Relaxed structures from a DFT study of the gas-phase addition VOCl3 + BH3 → VH(BH2O)Cl3

They can include metastable forms and fragments. Learned potentials proposed many of the starting structures.

A free molecule (1 B, 3 Cl, 3 H, 1 O and 1 V atoms, singlet), relaxed in ωB97X-D3(BJ):
9
pbc="F F F"
V 0.248 0.347 0.956
B -0.616 -0.332 -1.822
H 0.405 -0.705 -2.329
H -1.685 -0.35 -2.361
O -0.559 0.152 -0.55
Cl 2.167 -0.506 0.37
Cl 0.907 2.272 1.576
Cl -1.392 0.029 2.358
H 0.525 -0.906 1.803

The reactants' complex (1 B, 3 Cl, 3 H, 1 O and 1 V atoms, singlet), relaxed in ωB97X-D3(BJ):
9
pbc="F F F"
V 0.39 0.217 -0.843
Cl 0.016 0.948 1.935
Cl 2.51 0.3 -0.56
Cl -0.401 2.118 -1.433
O 0.123 -0.759 -1.991
B -0.592 -0.468 0.995
H -1.199 -0.021 -0.054
H -1.268 -1.294 1.52
H 0.42 -1.039 0.431

An intermediate (1 B, 3 Cl, 3 H, 1 O and 1 V atoms, singlet), relaxed in ωB97X-D3(BJ):
9
pbc="F F F"
V 0.463 0.59 0.614
Cl 2.39 -0.161 0.12
Cl 0.966 2.556 1.278
Cl -0.547 -0.156 2.33
O -0.501 0.851 -0.669
B -0.726 -0.654 -0.963
H -1.862 -0.953 -0.724
H 0 -1.116 0.002
H -0.183 -0.958 -1.988
